Relaxed structures from a DFT study of F on C's site in SiC (F-43m)

They can include metastable forms and reference structures, such as a clean host or a free molecule. Learned potentials proposed many of the starting structures, and made any amorphous part.

A periodic cell (C127FSi128, charge +3), relaxed in r2SCAN:
256
Lattice="-8.7133 8.7133 8.7133 8.7133 -8.7133 8.7133 8.7133 8.7133 -8.7133" pbc="T T T"
Si 8.68 6.556 -6.502
C 5.444 7.625 -5.444
Si 4.357 4.359 -4.358
Si 8.714 4.357 -4.35
Si 6.529 6.538 -4.351
Si 4.355 8.707 -4.356
C 3.268 3.269 -3.268
C 7.625 3.268 -3.269
C 11.981 3.267 -3.266
C 5.446 5.445 -3.268
C 9.801 5.446 -3.266
C 3.267 7.623 -3.268
C 7.622 7.625 -3.266
C 5.443 9.806 -3.265
C 3.276 11.977 -3.271
Si 4.36 2.191 -2.182
Si 8.717 2.182 -2.18
Si 13.069 2.177 -2.175
Si 2.179 4.359 -2.178
Si 6.536 4.359 -2.179
Si 10.891 4.357 -2.175
Si 4.356 6.532 -2.178
Si 8.712 6.535 -2.175
Si 6.534 8.707 -2.177
Si 4.352 10.863 -2.174
C 3.267 1.095 -1.089
C 7.625 1.09 -1.087
C 11.98 1.089 -1.089
C 1.088 3.269 -1.088
C 5.446 3.269 -1.09
C 9.802 3.267 -1.089
C 3.267 5.446 -1.089
C 7.624 5.446 -1.089
C 1.088 7.623 -1.089
C 5.446 7.623 -1.089
C 3.267 9.796 -1.089
C 1.094 11.986 -1.08
Si 4.356 0.026 -0.006
Si 13.066 0.002 0
Si 2.176 2.193 0.002
Si 6.534 2.183 -0.003
Si 10.891 2.177 -0.003
Si -0.002 4.36 0.001
Si 4.356 4.359 -0.001
Si 8.712 4.356 -0.003
Si 2.178 6.532 0
Si 6.536 6.532 0
Si 0.001 8.707 0
Si 4.359 8.698 0.003
Si 2.184 10.864 -0.006
C 3.276 -1.085 1.093
C 11.981 -1.09 1.089
C 16.331 -1.085 1.092
C 1.085 1.095 1.093
C 5.443 1.087 1.087
C 9.801 1.087 1.087
C 14.157 1.091 1.09
C 3.266 3.269 1.09
C 7.621 3.267 1.087
C 11.98 3.267 1.088
C 1.088 5.446 1.09
C 5.445 5.447 1.089
C 9.801 5.445 1.088
C -1.088 7.625 1.089
C 3.267 7.623 1.09
C 7.626 7.623 1.09
C 1.093 9.807 1.085
C 5.449 9.797 1.092
C -1.085 11.985 1.085
C 3.258 11.986 1.084
C 1.094 14.151 1.084
Si 4.352 -2.182 2.207
Si 13.066 -2.178 2.18
Si 2.16 0.036 2.214
Si 6.533 -0.002 2.176
Si 10.888 -0.007 2.171
Si 15.236 0.009 2.186
Si -0.008 2.191 2.186
Si 4.355 2.185 2.176
Si 8.705 2.17 2.166
Si 13.069 2.181 2.172
Si 2.177 4.36 2.18
Si 6.528 4.354 2.171
Si 10.889 4.355 2.164
Si 0.003 6.537 2.175
Si 4.356 6.532 2.18
Si 8.715 6.534 2.172
Si 2.178 8.707 2.177
Si 6.543 8.702 2.186
Si 0.001 10.893 2.177
Si 4.377 10.859 2.212
Si 2.184 13.076 2.206
C 3.267 -3.267 3.274
C 7.629 -3.263 3.272
C 11.981 -3.268 3.268
C 1.086 -1.085 3.273
C 5.443 -1.092 3.264
C 9.802 -1.091 3.265
C -1.093 1.093 3.271
C 3.271 1.095 3.272
C 7.62 1.086 3.264
C 11.985 1.084 3.262
C -3.271 3.27 3.27
C 1.088 3.27 3.27
C 5.444 3.267 3.265
C 9.799 3.264 3.261
C -1.089 5.444 3.267
C 3.267 5.446 3.268
C 7.619 5.45 3.262
C -3.267 7.626 3.265
C 1.089 7.625 3.266
C 5.446 7.623 3.269
C -1.086 9.806 3.264
C 3.263 9.801 3.27
C -3.267 11.982 3.266
C 1.093 11.985 3.263
C -1.092 14.155 3.27
Si 8.705 -0.011 4.348
Si 10.873 2.143 4.32
Si 6.523 2.171 4.348
Si 8.678 4.339 4.32
Si -2.158 6.548 4.336
Si 4.359 -4.36 4.372
Si 8.72 -4.359 4.364
Si 2.175 -2.175 4.372
Si 6.533 -2.179 4.363
Si 10.891 -2.182 4.355
Si -0.008 0.009 4.368
Si 4.355 -0.001 4.363
Si -2.18 2.181 4.358
Si 2.175 2.186 4.364
Si 0.004 4.36 4.357
Si 4.353 4.357 4.355
Si 2.18 6.536 4.355
Si 6.528 6.534 4.358
Si 0.006 8.719 4.352
Si 4.359 8.708 4.363
Si -2.174 10.899 4.352
Si 2.178 10.893 4.363
C 7.626 -5.446 5.447
C 5.446 -3.268 5.447
C 9.803 -3.267 5.447
C 3.267 -1.088 5.447
C 7.622 -1.09 5.445
C 1.088 1.091 5.447
C 5.444 1.087 5.445
C 9.799 1.084 5.442
C -1.092 3.27 5.449
C 3.268 3.268 5.447
C 7.618 3.265 5.442
C -3.272 5.44 5.45
C 1.09 5.447 5.445
C 5.444 5.446 5.445
C 9.798 5.455 5.442
C -1.087 7.626 5.445
C 3.266 7.625 5.446
C 7.627 7.621 5.449
C -3.267 9.805 5.445
C 1.089 9.804 5.445
C 5.446 9.801 5.447
Si 10.695 4.161 6.329
Si -4.236 6.656 6.414
Si 8.715 -6.528 6.536
Si 6.536 -4.356 6.539
Si 4.356 -2.179 6.539
Si 8.712 -2.182 6.535
Si 2.178 0.002 6.539
Si 6.529 -0.006 6.532
Si 10.888 -0.015 6.532
Si 8.68 2.145 6.514
Si 0.006 2.181 6.536
Si 4.353 2.177 6.535
Si -2.153 4.363 6.535
Si 2.18 4.358 6.536
Si 6.519 4.354 6.532
Si 0.012 6.539 6.531
Si 4.353 6.535 6.535
Si 8.684 6.531 6.539
Si -6.529 8.74 6.535
Si -2.158 8.735 6.523
Si 2.18 8.715 6.535
Si 6.528 8.712 6.536
F -5.322 5.57 7.501
C 7.619 -7.619 7.62
C 5.445 -5.445 7.624
C 3.267 -3.267 7.624
C 7.624 -3.267 7.624
C 1.089 -1.09 7.624
C 5.446 -1.089 7.625
C -1.084 1.084 7.62
C 3.267 1.089 7.624
C 7.622 1.087 7.628
C -3.264 3.264 7.616
C 1.09 3.267 7.625
C 5.444 3.267 7.624
C -1.084 5.445 7.625
C 3.267 5.446 7.624
C 7.617 5.446 7.624
C -3.272 7.62 7.631
C 1.09 7.625 7.624
C 5.444 7.625 7.625
Si 8.678 -8.677 8.732
Si 6.528 -6.527 8.716
Si 4.356 -4.355 8.711
Si 2.179 -2.179 8.711
Si 6.536 -2.178 8.711
Si 0.007 -0.007 8.716
Si 4.357 0.001 8.711
Si -2.143 2.143 8.732
Si 2.181 2.177 8.714
Si 6.528 2.18 8.713
Si 0.014 4.355 8.716
Si 4.353 4.357 8.713
Si 8.685 4.363 8.708
Si -2.153 6.535 8.707
Si 2.18 6.535 8.712
Si 6.519 6.538 8.717
Si 0.004 8.713 8.71
Si -4.151 4.161 8.909
Si -6.732 6.741 8.91
C 7.621 -5.444 9.803
C 5.446 -3.267 9.801
C 3.268 -1.089 9.801
C 1.091 1.087 9.803
C 5.447 1.091 9.802
C -1.084 3.264 9.806
C 3.267 3.267 9.803
C 1.09 5.445 9.803
C 5.444 5.446 9.803
C -3.264 5.455 9.806
C -1.092 7.622 9.8
Si 6.534 -4.353 10.887
Si 4.36 -2.174 10.879
Si 2.181 0 10.887
Si 6.54 0.005 10.885
Si 0.012 2.171 10.9
Si 4.358 2.182 10.888
Si -2.143 4.339 10.927
Si 2.181 4.356 10.893
Si 6.528 4.357 10.891
Si 0.006 6.534 10.89
C 3.267 -3.268 11.975
C 1.091 -1.092 11.984
C -1.086 1.086 11.985
C 3.265 1.09 11.98
C -3.264 3.265 11.987
C 1.091 3.267 11.983
Si 4.356 -4.35 13.044
Si 2.184 -2.178 13.044
Si 4.369 0.021 13.049
Si 0.002 -0.001 13.072
Si -2.17 2.171 13.082
Si 2.181 2.183 13.071
C 3.261 -1.093 14.163
C 1.091 1.087 14.162
C 1.085 -1.085 16.329

A periodic cell (C127FSi128, charge +1), relaxed in r2SCAN:
256
Lattice="-8.7133 8.7133 8.7133 8.7133 -8.7133 8.7133 8.7133 8.7133 -8.7133" pbc="T T T"
Si 8.71 8.71 -8.708
Si 8.681 6.549 -6.533
C 9.798 7.614 -5.455
C 7.607 5.449 -5.443
C 5.438 7.633 -5.438
C 7.623 9.801 -5.444
Si 6.524 6.54 -4.351
Si 10.884 6.501 -4.391
Si 8.714 8.709 -4.359
Si 4.352 4.362 -4.349
Si 8.681 4.358 -4.343
Si 4.354 8.724 -4.345
C 3.268 3.269 -3.26
C 7.604 3.267 -3.257
C 9.798 5.436 -3.277
C 5.438 5.454 -3.258
C 7.622 7.625 -3.266
C 5.443 9.812 -3.251
C 3.267 11.984 -3.258
C 3.265 7.652 -3.24
Si 4.353 2.178 -2.17
Si 8.71 2.183 -2.182
Si 13.072 2.18 -2.179
Si 2.183 4.36 -2.17
Si 6.524 4.359 -2.17
Si 10.889 4.354 -2.183
Si 4.354 6.547 -2.167
Si 8.714 6.532 -2.183
Si 6.538 8.716 -2.176
Si 4.354 10.908 -2.165
Si 2.17 8.748 -2.144
C 3.268 1.085 -1.082
C 7.628 1.091 -1.09
C 11.981 1.096 -1.094
C 1.096 3.269 -1.08
C 5.441 3.268 -1.082
C 9.802 3.268 -1.094
C 7.623 5.447 -1.09
C 11.982 5.438 -1.096
C 3.268 5.453 -1.082
C 1.085 7.634 -1.079
C 5.443 7.64 -1.079
C 9.81 7.615 -1.097
C 3.279 14.121 -1.051
C 1.09 16.327 -1.085
C 3.253 9.881 -1.011
Si 4.359 -0.001 0.002
Si 8.729 0.014 -0.002
Si 13.067 0.008 0
Si 2.18 2.177 0.006
Si 6.536 2.179 0.001
Si 10.894 2.184 -0.001
Si 0 4.358 0.001
Si 4.356 4.359 0.004
Si 8.713 4.356 -0.001
Si 13.069 4.353 -0.002
Si 2.176 6.54 0.002
Si 6.538 6.536 0.001
Si 10.896 6.527 -0.003
Si 4.354 8.727 0.016
Si 2.006 10.939 0.047
Si 2.167 15.245 0.014
C 7.651 -1.072 1.092
C 11.981 -1.081 1.091
C 16.317 -1.079 1.089
C 1.088 1.085 1.09
C 5.448 1.085 1.089
C 9.809 1.098 1.091
C 14.155 1.096 1.09
C -1.089 3.268 1.089
C 3.269 3.268 1.089
C 7.625 3.268 1.089
C 11.982 3.268 1.089
C 9.809 5.437 1.088
C 1.088 5.45 1.089
C 5.448 5.45 1.09
C 3.267 7.634 1.093
C 7.651 7.607 1.086
C 1.026 9.777 1.112
C 5.512 9.766 1.094
F 4.116 11.981 1.089
C 1.026 14.185 1.067
Si 2.006 13.023 2.131
Si 8.733 -2.169 2.182
Si 13.066 -2.17 2.184
Si 2.176 -0.005 2.176
Si 6.538 -0.001 2.178
Si 10.896 0.008 2.182
Si 15.237 0.008 2.181
Si 0 2.177 2.178
Si 4.356 2.176 2.175
Si 8.713 2.179 2.18
Si 13.069 2.182 2.181
Si -2.177 4.356 2.178
Si 2.18 4.358 2.173
Si 6.536 4.356 2.178
Si 10.894 4.351 2.18
Si -0.003 6.538 2.174
Si 4.359 6.536 2.177
Si 8.729 6.521 2.181
Si 2.167 8.717 2.165
Si 6.588 8.675 2.188
Si -0.052 10.875 2.196
Si 4.583 10.765 2.305
C 3.279 9.84 3.23
C 3.253 14.081 3.19
C 7.646 -3.261 3.274
C 11.98 -3.257 3.278
C 5.443 -1.105 3.258
C 9.81 -1.08 3.275
C 3.268 1.082 3.26
C 7.623 1.088 3.269
C 11.982 1.097 3.275
C -3.265 3.268 3.272
C 1.096 3.266 3.259
C 5.441 3.267 3.261
C 9.802 3.267 3.272
C -1.085 5.447 3.266
C 7.628 5.444 3.269
C 11.981 5.439 3.272
C 3.268 5.45 3.261
C 1.09 7.635 3.264
C 5.456 7.624 3.266
C -1.121 9.791 3.279
C 1.026 11.958 3.293
Si 4.354 -0.011 4.346
Si 2.183 2.175 4.348
Si 6.524 2.176 4.349
Si 0.016 4.359 4.343
Si 4.353 4.357 4.349
Si 2.181 6.541 4.347
Si 4.354 13.054 4.343
Si 8.733 -4.353 4.367
Si 6.537 -2.181 4.354
Si 10.896 -2.162 4.373
Si 8.714 0.003 4.361
Si -2.175 2.179 4.358
Si 10.889 2.181 4.362
Si -4.354 4.355 4.358
Si 8.71 4.352 4.36
Si -2.174 6.538 4.351
Si 6.54 6.53 4.36
Si 10.894 6.525 4.362
Si -4.358 8.707 4.363
Si -0.006 8.717 4.354
Si 4.375 8.711 4.359
Si -2.197 10.891 4.365
Si 2.167 10.906 4.353
C 5.443 -3.277 5.43
C 3.265 -1.116 5.419
C 7.622 -1.09 5.445
C 1.097 1.082 5.436
C 5.438 1.081 5.437
C -1.062 3.264 5.429
C 3.268 3.266 5.438
C 7.604 3.268 5.436
C -3.257 5.444 5.445
C 5.437 5.449 5.438
C 1.099 5.451 5.437
C -1.086 7.626 5.445
C 3.268 7.638 5.432
C 7.627 7.623 5.448
C 1.09 9.806 5.435
C 5.456 9.804 5.447
C 3.267 11.978 5.437
C 7.651 -5.443 5.463
C 9.81 -3.26 5.456
C 9.798 1.099 5.456
C 9.803 5.442 5.457
C -5.446 7.611 5.46
C -3.276 9.799 5.454
Si 8.729 -6.538 6.549
Si 6.538 -4.357 6.534
Si 4.354 -2.189 6.524
Si 8.714 -2.174 6.538
Si 2.182 -0.016 6.519
Si 6.524 -0.005 6.53
Si 0.02 2.174 6.526
Si 4.352 2.173 6.527
Si 8.681 2.177 6.522
Si 10.881 4.343 6.539
Si -2.126 4.366 6.497
Si 2.185 4.359 6.527
Si 6.516 4.357 6.527
Si -4.339 6.537 6.533
Si 0.018 6.545 6.526
Si 4.356 6.541 6.529
Si 8.707 6.532 6.539
Si -6.533 8.708 6.545
Si -2.174 8.719 6.532
Si 2.181 8.724 6.53
Si 6.54 8.71 6.541
C 7.628 -7.626 7.626
C 5.448 -5.446 7.62
C 7.623 -3.266 7.623
C 5.438 -1.098 7.616
C -1.067 1.083 7.618
C 3.267 1.079 7.614
C 7.607 1.086 7.621
C -3.202 3.272 7.588
C 1.1 3.267 7.619
C 5.435 3.266 7.62
C 9.739 3.29 7.599
C -1.065 5.454 7.616
C 3.268 5.452 7.618
C 7.592 5.457 7.613
C -3.257 7.625 7.626
C 1.099 7.633 7.619
C 5.437 7.632 7.621
Si -4.13 4.483 8.587
Si 6.536 -6.535 8.714
Si 6.524 -2.186 8.711
Si 0.02 -0.01 8.71
Si 4.352 -0.008 8.708
Si 8.681 -0.014 8.712
Si -2.126 2.171 8.706
Si 2.185 2.174 8.709
Si 6.518 2.175 8.711
Si 0.023 4.362 8.708
Si 4.352 4.359 8.711
Si 8.661 4.374 8.697
Si 2.185 6.543 8.711
Si 6.516 6.543 8.713
Si -2.126 6.573 8.704
C 5.441 -3.274 9.803
C 3.268 -1.097 9.801
C 7.604 -1.099 9.803
C 1.1 1.083 9.802
C 5.435 1.084 9.801
C -1.065 3.268 9.803
C 3.267 3.268 9.803
C 7.605 3.268 9.803
C -3.202 5.482 9.799
C 1.1 5.452 9.803
C 5.435 5.451 9.804
C -5.446 7.615 9.799
Si 4.353 -2.186 10.892
Si 2.185 -0.008 10.894
Si 6.516 -0.008 10.892
Si 0.023 2.173 10.897
Si 4.352 2.176 10.894
Si -2.126 4.364 10.899
Si 2.185 4.361 10.897
Si 6.518 4.36 10.895
Si -4.359 6.522 10.876
C 1.099 -1.098 11.986
C 5.437 -1.097 11.984
C -1.065 1.081 11.989
C 3.268 1.083 11.987
C -3.202 3.263 12.017
C 1.1 3.268 11.987
C 5.435 3.269 11.986
Si 0.018 -0.01 13.08
Si -2.126 2.169 13.108
Si 2.185 2.176 13.078
C 1.099 1.084 14.168
